Relaxed structures from a DFT study of an O vacancy near the interface of amorphous HfO2 on amorphous InGaZnO4

They can include metastable forms and reference structures, such as a clean host or a free molecule. Learned potentials proposed many of the starting structures, and made any amorphous part.

A periodic cell (Ga20Hf40In20O159Zn20), relaxed in r2SCAN:
259
Lattice="11 0 0 0 11 0 0 0 26.3517" pbc="T T T"
O 7.8 1.134 0.112
O 6.033 8.36 0.085
In 1.857 9.286 0.164
O 5.056 0.02 0.442
O 4.42 5.59 0.413
O 3.447 8.074 0.639
Ga 0.833 4.34 0.694
Zn 5.154 1.963 0.914
In 9.559 2.131 0.924
O 10.425 5.738 0.965
O 0.204 8.257 1.192
Zn 6.882 7.442 1.591
O 7.406 9.853 1.593
O 7.145 5.367 1.728
In 4.716 9.53 1.834
In 1.811 1.054 1.901
In 9.48 9.517 1.854
O 0.638 2.821 1.953
O 1.812 5.323 1.953
Zn 7.306 0.687 2.091
O 3.564 2.131 2.122
O 2.5 10.09 2.129
In 3.645 6.489 2.207
Ga 8.936 5.51 2.285
O 8.713 7.484 2.266
Ga 0.593 6.766 2.391
O 9.392 0.632 2.527
O 6.272 2.227 2.575
O 9.126 3.601 2.652
O 5.301 7.717 2.786
Zn 2.908 3.758 2.898
Zn 6.248 4.157 3.028
O 1.952 7.644 3.213
O 4.489 4.804 3.448
O 5.431 10.698 3.504
O 10.389 5.937 3.61
Zn 4.648 1.47 3.652
Ga 1.554 9.414 3.66
In 0.081 3.874 3.784
O 10.52 9.247 3.805
O 1.229 0.515 3.948
Zn 8.291 2.523 4.155
O 7.678 6.005 4.517
In 9.143 7.608 4.537
In 10.214 0.307 4.582
O 1.953 3.983 4.579
In 5.789 7.217 4.78
Ga 6.715 10.394 4.772
O 7.321 8.702 4.884
O 6.766 3.339 5.036
O 3.699 6.764 4.987
O 8.142 0.67 5.126
O 10.17 2.607 5.161
O 3.784 1.94 5.335
O 2.383 9.52 5.314
In 3.661 4.731 5.564
Ga 7.286 4.868 5.926
In 2.129 0.636 5.994
Ga 3.056 8.01 6.123
Zn 5.403 2.234 6.21
O 5.988 0.114 6.328
O 5.663 5.618 6.346
O 0.068 10.672 6.436
O 9.909 7.526 6.49
O 4.824 8.459 6.716
Ga 10.656 3.059 6.928
Zn 0.374 8.766 6.897
Ga 7.739 0.929 7.06
O 0.097 4.781 7.396
O 8.369 4.883 7.412
O 1.835 7.475 7.372
Ga 4.91 10.134 7.479
O 1.022 1.909 7.553
O 3.282 4.497 7.604
Ga 9.774 6.1 7.611
O 9.21 2.144 7.719
O 6.511 2.232 7.733
O 3.178 10.742 7.689
Zn 5.593 6.957 7.76
O 8.515 10.54 7.99
Zn 1.759 5.633 8.09
In 10.435 0.397 8.4
O 7.247 7.253 8.709
In 7.835 3.45 8.941
O 0.608 9.539 8.856
O 5.796 10.41 9.043
Zn 2.037 2.278 9.133
Ga 2.405 10.012 9.237
Ga 4.212 4.529 9.281
O 4.534 6.439 9.282
O 10.302 6.687 9.34
In 7.6 9.187 9.263
Zn 5.517 1.381 9.459
O 3.948 2.662 9.547
O 6.11 4.461 10.037
O 3.663 8.907 9.987
O 2.407 5.41 10.114
Ga 10.92 8.348 10.117
O 2.158 0.47 10.277
O 7.192 1.953 10.295
O 10.092 0.914 10.382
O 9.085 3.961 10.565
In 6.353 6.579 10.568
Ga 3.173 7.146 10.554
O 9.287 9.031 10.633
Ga 9.658 5.694 10.779
O 1.348 2.755 10.927
O 1.422 7.91 11.101
O 6.504 8.761 11.102
Ga 4.936 9.832 11.106
O 5.069 0.66 11.317
In 8.319 0.614 11.358
Zn 0.64 0.602 11.538
In 3.386 1.825 11.564
Ga 1.708 4.406 11.625
O 8.203 6.408 11.636
Zn 6.725 3.299 11.715
O 0.018 5.225 11.922
O 4.558 6.743 11.903
O 3.498 3.909 12.131
In 9.857 3.216 12.435
In 8.575 8.423 12.568
O 0.302 9.954 12.574
O 4.222 9.4 12.777
O 7.926 2.146 12.894
Ga 4.46 5.213 12.89
Ga 1.065 8.327 12.98
O 8.11 10.489 13.052
O 10.78 1.547 13.191
O 6.183 4.504 13.159
O 2.662 1.009 13.335
O 10.399 7.482 13.376
O 2.018 6.685 13.468
Zn 5.499 8.208 13.46
O 1.187 3.905 13.59
Zn 7.763 5.766 13.697
O 7.202 7.594 13.847
Zn 10.246 10.712 13.938
O 9.391 4.584 13.986
Hf 0.229 5.71 14.123
Zn 3.285 10.309 14.15
Hf 1.428 2.109 14.451
Hf 7.429 0.964 14.628
O 4.252 5.497 14.723
O 1.85 8.847 14.755
O 5.656 2.247 15.066
Hf 2.987 7.114 15.277
O 4.704 8.199 15.311
Hf 5.673 4.224 15.389
O 8.973 10.881 15.411
O 0.67 0.311 15.53
O 8.435 2.355 15.722
O 7.341 5.199 15.678
O 6.09 10.825 15.723
O 2.876 2.606 15.842
O 1.645 5.632 15.844
O 0.098 2.794 15.929
O 10.194 6.014 15.907
O 3.359 10.711 16.061
Hf 9.184 4.266 16.188
Hf 4.51 1.258 16.511
Hf 10.009 1.158 16.582
Hf 1.297 9.726 16.704
Hf 5.821 9.039 16.756
O 7.505 8.064 16.92
O 2.389 7.843 17.145
O 10.79 8.261 17.134
O 5.374 4.272 17.329
Hf 0.582 6.407 17.439
Hf 1.749 3.35 17.46
O 10.869 4.337 17.651
O 10.453 10.599 17.845
O 5.071 7.396 17.899
O 5.827 1.46 18.036
O 8.296 4.619 17.961
Hf 6.725 6.101 18.132
Hf 9.024 8.759 18.135
O 9.313 1.992 18.301
O 3.446 2.276 18.26
O 2.238 10.26 18.345
O 5.087 9.908 18.524
O 1.006 1.968 18.639
O 2.097 5.137 18.556
O 7.941 10.404 18.581
Hf 3.527 8.492 18.99
Hf 5.191 3.212 19.134
O 8.09 7.184 19.185
Hf 9.8 3.802 19.3
O 10.571 6.119 19.318
Hf 9.63 0.442 19.642
Hf 6.279 0.243 19.743
Hf 2.518 0.842 19.669
O 5.819 5.286 19.689
O 1.645 7.767 19.687
O 9.955 8.876 19.998
O 6.812 2.503 20.155
O 4.522 1.266 20.369
Hf 1.368 5.757 20.365
O 0.466 0.158 20.614
O 8.618 4.801 20.55
O 4.241 7.591 20.646
O 2.949 9.91 20.615
O 0.407 4.029 20.724
O 9.652 2.223 20.76
O 4.126 3.827 20.766
O 8.075 0.182 20.936
Hf 9.237 6.732 20.896
Hf 0.783 9.11 21.029
O 2.225 1.979 21.39
O 5.944 9.924 21.439
Hf 4.664 5.711 21.568
Hf 7.513 3.542 21.715
O 0.145 7.019 21.757
Hf 0.335 2.256 21.876
O 7.868 7.855 21.856
O 2.53 5.923 21.983
Hf 4.147 9.203 22.232
Hf 4.093 2.33 22.287
O 6.503 5.217 22.27
Hf 7.856 9.798 22.406
O 2.046 8.672 22.617
O 10.006 9.557 22.618
O 3.989 0.205 22.822
O 6.135 2.42 22.865
O 8.943 5.688 22.863
O 5.045 7.388 23.079
O 8.7 2.906 23.235
O 4.139 4.273 23.18
Hf 1.503 6.935 23.441
O 0.511 0.83 23.476
O 0.377 3.42 23.522
Hf 7.238 6.747 23.557
O 8.458 0.155 24.056
O 7.182 8.8 24.117
O 3.201 2.128 24.269
Hf 9.639 4.46 24.327
Hf 10.332 10.425 24.403
O 3.885 9.246 24.547
O 6.056 0.344 24.59
Hf 7.28 2.026 24.564
O 0.073 6.043 24.649
O 2.927 6.283 24.696
Hf 4.053 0.238 24.83
O 5.899 5.837 24.851
O 0.559 8.649 24.907
Hf 1.146 2.069 25
Hf 3.932 4.31 25.142
O 8.497 6.452 25.256
Hf 4.571 7.37 25.291
O 8.133 3.7 25.531
O 5.516 3.038 25.711
Hf 7.146 10.041 25.806
O 10.657 3.382 25.924
Hf 10.137 7.332 25.898
O 2.285 0.381 26.037
O 10.781 0.79 26.014
O 2.201 3.662 25.993
O 9.198 9.29 25.957
Zn 6.691 4.797 26.287

A periodic cell (Ga20Hf40In20O159Zn20), relaxed in r2SCAN:
259
Lattice="11 0 0 0 11 0 0 0 26.3517" pbc="T T T"
O 7.795 1.101 0.135
In 1.702 9.333 0.201
O 4.381 5.705 0.472
O 5.134 10.975 0.543
Ga 0.848 4.357 0.674
O 3.381 8.24 0.652
Zn 5.191 1.934 0.874
In 9.527 2.166 0.89
O 10.355 5.652 0.929
O 0.157 8.016 1.11
O 7.647 9.778 1.548
O 7.175 5.559 1.646
Zn 6.916 7.786 1.719
In 9.696 9.576 1.85
O 1.825 5.391 1.926
O 0.772 10.309 1.877
In 1.895 1.062 1.969
O 0.699 2.839 1.962
Zn 7.197 0.576 2.068
O 3.63 2.206 2.143
In 3.623 6.67 2.201
In 4.279 9.863 2.196
Ga 8.939 5.581 2.293
Ga 0.595 6.752 2.413
O 8.76 7.527 2.404
O 6.34 2.412 2.526
O 9.138 3.697 2.628
Zn 6.077 4.326 2.567
O 9.188 0.922 2.701
Zn 2.897 3.862 2.808
O 5.261 7.909 2.825
O 1.91 7.814 3.142
O 4.496 4.895 3.423
O 5.816 10.963 3.481
O 10.437 5.941 3.649
Zn 4.769 1.639 3.676
Ga 1.384 9.534 3.655
Zn 8.084 2.487 3.828
In 0.055 3.866 3.76
O 10.396 9.333 3.951
O 1.304 0.576 4.077
O 1.958 4.012 4.516
O 7.677 5.968 4.517
In 10.204 0.452 4.625
In 9.112 7.625 4.563
In 5.763 7.142 4.722
Ga 6.81 10.376 4.89
O 3.649 6.747 4.967
O 7.261 8.64 4.988
O 10.241 2.63 5.194
O 6.884 3.15 5.2
O 8.196 0.602 5.288
O 3.825 2.014 5.364
O 2.128 9.441 5.414
In 3.644 4.695 5.537
Ga 7.29 4.786 5.88
In 2.128 0.663 6.045
Ga 3.008 7.978 6.116
Zn 5.449 2.172 6.261
O 5.65 5.559 6.296
O 5.959 0.093 6.379
O 9.929 7.547 6.493
O 0.032 10.767 6.488
O 4.762 8.437 6.72
Zn 0.413 8.822 6.809
Ga 10.681 3.073 6.938
Ga 7.785 0.972 7.109
O 0.094 4.793 7.415
O 8.352 4.905 7.403
O 1.828 7.455 7.412
Ga 4.9 10.093 7.507
O 1.071 1.954 7.566
O 3.286 4.486 7.585
Ga 9.769 6.113 7.597
Zn 5.588 6.92 7.707
O 3.178 10.752 7.687
O 6.518 2.199 7.817
O 9.243 2.177 7.765
Zn 1.765 5.625 8.09
O 8.501 10.596 8.106
In 10.448 0.41 8.435
O 7.219 7.264 8.679
O 0.613 9.545 8.84
In 7.848 3.47 8.952
O 5.767 10.382 9.08
Zn 2.057 2.293 9.154
Ga 2.397 10.009 9.236
Ga 4.22 4.526 9.263
O 4.536 6.429 9.25
O 10.279 6.693 9.332
In 7.592 9.178 9.276
Zn 5.551 1.375 9.489
O 3.969 2.67 9.556
O 6.128 4.465 10.015
O 3.656 8.9 9.969
O 2.417 5.397 10.105
Ga 10.92 8.347 10.088
O 2.176 0.475 10.268
O 7.227 1.959 10.326
O 10.145 0.93 10.404
In 6.35 6.578 10.549
Ga 3.172 7.138 10.529
O 9.094 3.967 10.577
O 9.294 9.038 10.623
Ga 9.663 5.701 10.783
O 1.368 2.763 10.935
O 1.417 7.901 11.077
O 6.504 8.747 11.101
Ga 4.94 9.83 11.087
O 5.074 0.661 11.324
In 8.38 0.637 11.377
Zn 0.689 0.597 11.568
In 3.405 1.838 11.572
Ga 1.72 4.415 11.636
O 8.202 6.421 11.618
Zn 6.767 3.305 11.73
O 0.03 5.236 11.913
O 4.556 6.737 11.87
O 3.501 3.913 12.151
In 9.896 3.227 12.449
In 8.584 8.426 12.562
O 0.303 9.938 12.561
O 4.225 9.396 12.758
O 7.963 2.154 12.908
Ga 4.474 5.224 12.886
Ga 1.072 8.312 12.966
O 8.093 10.483 13.029
O 6.195 4.514 13.141
O 10.788 1.535 13.185
O 2.645 0.995 13.31
O 2.025 6.674 13.45
O 10.401 7.479 13.371
Zn 5.513 8.23 13.463
O 1.166 3.894 13.583
Zn 7.769 5.771 13.709
O 7.21 7.598 13.84
O 9.396 4.593 13.981
Zn 10.285 10.699 13.952
Hf 0.232 5.712 14.132
Zn 3.292 10.301 14.141
Hf 1.439 2.101 14.461
Hf 7.437 0.958 14.625
O 4.268 5.506 14.714
O 1.857 8.84 14.736
O 5.663 2.243 15.051
Hf 2.996 7.118 15.269
O 4.71 8.208 15.303
Hf 5.675 4.219 15.393
O 8.985 10.872 15.39
O 0.68 0.305 15.512
O 8.438 2.345 15.726
O 7.348 5.186 15.673
O 6.099 10.816 15.712
O 2.887 2.611 15.83
O 1.65 5.636 15.831
O 0.099 2.786 15.92
O 10.2 6.004 15.912
O 3.357 10.721 16.042
Hf 9.192 4.255 16.196
Hf 4.526 1.252 16.505
Hf 10.014 1.149 16.577
Hf 1.306 9.719 16.704
Hf 5.842 9.026 16.758
O 7.519 8.035 16.912
O 2.403 7.838 17.133
O 10.806 8.247 17.125
O 5.374 4.256 17.323
Hf 0.598 6.399 17.447
Hf 1.763 3.342 17.466
O 10.88 4.323 17.651
O 10.48 10.588 17.819
O 5.087 7.384 17.889
O 5.842 1.453 18.022
O 8.304 4.6 17.962
Hf 6.741 6.089 18.138
Hf 9.036 8.738 18.129
O 3.461 2.264 18.249
O 9.326 1.97 18.298
O 2.254 10.248 18.335
O 5.098 9.899 18.506
O 7.954 10.383 18.547
O 1.02 1.956 18.629
O 2.108 5.13 18.552
Hf 3.543 8.479 18.993
Hf 5.2 3.198 19.139
O 8.11 7.165 19.185
Hf 9.819 3.772 19.306
O 10.578 6.111 19.317
Hf 9.66 0.408 19.633
Hf 6.297 0.235 19.731
Hf 2.548 0.824 19.665
O 5.831 5.268 19.685
O 1.653 7.756 19.671
O 9.968 8.911 19.974
O 6.826 2.487 20.145
O 4.543 1.252 20.358
Hf 1.375 5.751 20.371
O 0.504 0.148 20.601
O 8.634 4.767 20.556
O 4.25 7.566 20.637
O 2.983 9.901 20.602
O 0.424 4.014 20.716
O 9.687 2.188 20.756
O 4.147 3.809 20.779
O 8.089 0.176 20.901
Hf 9.248 6.693 20.911
Hf 0.797 9.101 21.025
O 2.256 1.97 21.37
O 5.966 9.913 21.416
Hf 4.657 5.696 21.574
Hf 7.5 3.524 21.718
O 0.156 7.017 21.747
O 7.87 7.828 21.827
Hf 0.37 2.219 21.866
O 2.538 5.914 21.983
Hf 4.175 9.201 22.24
Hf 4.101 2.308 22.315
O 6.499 5.195 22.268
Hf 7.889 9.78 22.369
O 2.073 8.667 22.595
O 10.03 9.562 22.569
O 4.026 0.193 22.838
O 6.139 2.39 22.864
O 8.941 5.686 22.868
O 5.09 7.386 23.067
O 8.675 2.906 23.242
O 4.137 4.258 23.201
O 0.571 0.812 23.457
O 0.38 3.393 23.506
Hf 7.194 6.752 23.529
Hf 1.531 6.943 23.454
O 8.465 0.153 24.021
O 7.243 8.796 24.069
O 3.202 2.077 24.261
Hf 9.672 4.413 24.302
Hf 10.336 10.432 24.371
O 3.925 9.241 24.509
O 6.07 0.314 24.631
Hf 7.259 2.008 24.589
O 0.078 6.016 24.61
O 2.952 6.313 24.69
O 5.83 5.8 24.846
Hf 4.079 0.21 24.866
O 0.573 8.634 24.869
Hf 1.183 2.061 25.002
Hf 4.019 4.364 25.17
O 8.444 6.371 25.259
Hf 4.563 7.432 25.374
O 8.207 3.63 25.59
O 5.528 3.004 25.677
Hf 10.124 7.291 25.844
Hf 7.194 9.988 25.801
O 10.745 0.814 25.932
O 10.71 3.368 25.911
O 9.256 9.255 25.889
O 2.251 3.688 25.993
O 2.337 0.395 26.104
Zn 7.008 5.054 26.162
O 6.143 8.297 26.345

A periodic cell (Ga20Hf40In20O159Zn20, charge +1, net moment 1 μB), relaxed in r2SCAN:
259
Lattice="11 0 0 0 11 0 0 0 26.3517" pbc="T T T"
O 7.806 1.141 0.122
O 6.032 8.372 0.103
In 1.872 9.292 0.146
O 4.425 5.602 0.429
O 5.063 0.033 0.457
Ga 0.847 4.351 0.692
O 3.45 8.081 0.661
Zn 5.161 1.973 0.919
In 9.565 2.141 0.913
O 10.434 5.748 0.972
O 0.205 8.268 1.195
Zn 6.885 7.432 1.589
O 7.409 9.861 1.612
O 7.154 5.363 1.734
In 4.732 9.526 1.827
In 9.48 9.52 1.849
In 1.819 1.062 1.882
O 0.655 2.827 1.958
O 1.812 5.326 1.969
Zn 7.313 0.697 2.08
O 3.573 2.133 2.132
O 2.479 10.098 2.122
In 3.645 6.495 2.218
Ga 8.946 5.511 2.279
O 8.713 7.485 2.281
Ga 0.591 6.774 2.389
O 9.405 0.638 2.524
O 6.283 2.226 2.596
O 9.136 3.602 2.653
O 5.309 7.715 2.792
Zn 2.909 3.758 2.897
Zn 6.245 4.162 3.028
O 1.943 7.647 3.224
O 4.488 4.797 3.464
O 5.416 10.687 3.514
O 10.39 5.934 3.612
Zn 4.646 1.461 3.653
Ga 1.548 9.421 3.65
In 0.089 3.878 3.778
O 10.517 9.258 3.802
O 1.231 0.534 3.946
Zn 8.285 2.533 4.147
O 7.675 6.013 4.532
In 9.142 7.609 4.53
In 10.216 0.321 4.571
O 1.955 3.981 4.582
In 5.796 7.23 4.784
Ga 6.718 10.399 4.764
O 7.329 8.711 4.886
O 6.767 3.345 5.043
O 3.705 6.78 4.97
O 8.145 0.677 5.114
O 10.17 2.616 5.154
O 3.787 1.93 5.337
O 2.38 9.532 5.303
In 3.651 4.757 5.561
Ga 7.277 4.874 5.935
In 2.127 0.637 5.987
Ga 3.056 8.023 6.108
Zn 5.4 2.232 6.212
O 5.995 0.123 6.318
O 5.653 5.627 6.345
O 0.067 10.678 6.422
O 9.911 7.526 6.477
O 4.826 8.468 6.7
Ga 10.657 3.063 6.921
Zn 0.373 8.769 6.889
Ga 7.739 0.931 7.055
O 1.835 7.476 7.348
O 0.097 4.784 7.384
O 8.371 4.883 7.409
O 1.028 1.913 7.533
Ga 4.913 10.142 7.468
O 3.28 4.504 7.591
Ga 9.774 6.104 7.604
O 9.214 2.143 7.708
O 6.519 2.24 7.723
O 3.178 10.743 7.675
Zn 5.587 6.969 7.759
O 8.519 10.538 7.973
Zn 1.757 5.64 8.091
In 10.437 0.394 8.389
O 7.244 7.262 8.695
O 0.611 9.54 8.837
In 7.839 3.451 8.943
O 5.805 10.424 9.022
Zn 2.037 2.283 9.12
Ga 2.407 10.017 9.23
Ga 4.213 4.534 9.275
O 4.531 6.442 9.273
O 10.304 6.693 9.327
In 7.598 9.195 9.255
Zn 5.519 1.386 9.459
O 3.951 2.669 9.529
O 6.116 4.465 10.021
O 3.667 8.914 9.973
O 2.4 5.42 10.096
Ga 10.92 8.358 10.109
O 2.15 0.479 10.256
O 7.197 1.951 10.29
O 10.102 0.913 10.362
Ga 3.172 7.153 10.549
O 9.091 3.966 10.556
In 6.353 6.587 10.564
O 9.286 9.04 10.616
Ga 9.658 5.702 10.771
O 1.353 2.767 10.908
O 1.423 7.923 11.088
O 6.5 8.771 11.084
Ga 4.931 9.835 11.11
O 5.053 0.664 11.301
In 8.344 0.636 11.364
Zn 0.644 0.609 11.535
In 3.379 1.838 11.555
Ga 1.706 4.417 11.616
O 8.204 6.422 11.621
Zn 6.731 3.309 11.713
O 0.018 5.236 11.912
O 4.556 6.75 11.888
O 3.499 3.926 12.11
In 9.863 3.235 12.443
In 8.581 8.435 12.561
O 0.292 9.957 12.56
O 4.221 9.405 12.777
O 7.932 2.161 12.888
Ga 4.459 5.224 12.885
Ga 1.066 8.335 12.975
O 8.099 10.497 13.037
O 6.182 4.517 13.147
O 10.779 1.552 13.172
O 2.651 1.014 13.319
O 10.399 7.489 13.366
O 2.019 6.694 13.456
Zn 5.503 8.225 13.471
O 1.18 3.909 13.577
Zn 7.761 5.777 13.699
O 7.206 7.605 13.834
Zn 10.261 10.719 13.943
O 9.39 4.6 13.982
Hf 0.23 5.721 14.121
Zn 3.282 10.32 14.148
Hf 1.428 2.116 14.45
Hf 7.427 0.972 14.626
O 4.252 5.509 14.715
O 1.849 8.857 14.747
O 5.655 2.256 15.063
Hf 2.988 7.127 15.271
O 4.707 8.209 15.314
Hf 5.671 4.234 15.39
O 8.973 10.89 15.399
O 0.667 0.317 15.521
O 8.432 2.364 15.719
O 7.341 5.205 15.673
O 6.091 10.835 15.723
O 2.874 2.613 15.837
O 1.645 5.646 15.835
O 0.095 2.8 15.923
O 10.195 6.022 15.904
O 3.355 10.723 16.057
Hf 9.183 4.275 16.188
Hf 4.513 1.266 16.51
Hf 10.005 1.166 16.579
Hf 1.299 9.735 16.705
Hf 5.826 9.048 16.761
O 7.508 8.069 16.923
O 2.391 7.853 17.141
O 10.793 8.268 17.136
O 5.375 4.283 17.329
Hf 0.584 6.414 17.436
Hf 1.75 3.355 17.461
O 10.87 4.343 17.648
O 10.455 10.609 17.843
O 5.073 7.407 17.903
O 5.829 1.47 18.037
O 8.297 4.631 17.962
Hf 6.728 6.111 18.137
Hf 9.028 8.767 18.138
O 9.315 2.003 18.298
O 3.449 2.282 18.258
O 2.24 10.266 18.347
O 5.088 9.919 18.525
O 1.008 1.976 18.643
O 2.099 5.143 18.552
O 7.945 10.412 18.582
Hf 3.531 8.499 18.99
Hf 5.192 3.22 19.132
O 8.093 7.193 19.191
Hf 9.803 3.813 19.3
O 10.575 6.124 19.32
Hf 9.633 0.453 19.64
Hf 6.282 0.253 19.742
Hf 2.521 0.849 19.668
O 5.823 5.293 19.694
O 1.652 7.772 19.688
O 9.96 8.878 20.003
O 6.812 2.511 20.157
O 4.524 1.275 20.372
Hf 1.372 5.762 20.362
O 0.467 0.165 20.619
O 8.625 4.813 20.558
O 2.95 9.917 20.618
O 0.413 4.034 20.727
O 4.247 7.601 20.651
O 9.654 2.232 20.759
O 4.129 3.835 20.769
O 8.08 0.188 20.938
Hf 9.241 6.746 20.898
Hf 0.792 9.115 21.027
O 2.228 1.983 21.395
O 5.945 9.934 21.444
Hf 4.668 5.719 21.567
Hf 7.512 3.554 21.713
O 0.151 7.027 21.76
Hf 0.337 2.263 21.874
O 7.868 7.864 21.864
O 2.535 5.928 21.983
Hf 4.149 9.21 22.231
Hf 4.095 2.338 22.286
O 6.505 5.229 22.277
Hf 7.854 9.808 22.408
O 2.051 8.678 22.621
O 10.003 9.564 22.631
O 3.992 0.209 22.83
O 6.139 2.428 22.873
O 8.946 5.704 22.877
O 5.044 7.404 23.094
O 8.702 2.918 23.233
O 4.144 4.281 23.184
Hf 1.511 6.938 23.434
O 0.512 0.84 23.487
O 0.382 3.427 23.526
Hf 7.239 6.757 23.562
O 8.46 0.171 24.066
O 7.184 8.811 24.129
O 3.206 2.138 24.275
Hf 9.649 4.465 24.322
Hf 10.335 10.435 24.403
O 6.059 0.352 24.601
Hf 7.287 2.032 24.56
O 3.866 9.257 24.58
O 0.08 6.053 24.652
O 2.93 6.29 24.708
Hf 4.059 0.25 24.834
O 5.899 5.844 24.861
O 0.562 8.665 24.913
Hf 1.156 2.082 25
Hf 3.944 4.321 25.144
O 8.496 6.465 25.273
Hf 4.57 7.378 25.299
O 8.153 3.698 25.541
O 5.527 3.049 25.724
Hf 7.15 10.049 25.81
O 10.67 3.395 25.93
Hf 10.143 7.34 25.896
O 10.799 0.798 26.037
O 2.216 3.667 26.005
O 9.2 9.303 25.97
O 2.296 0.4 26.053
Zn 6.707 4.799 26.283
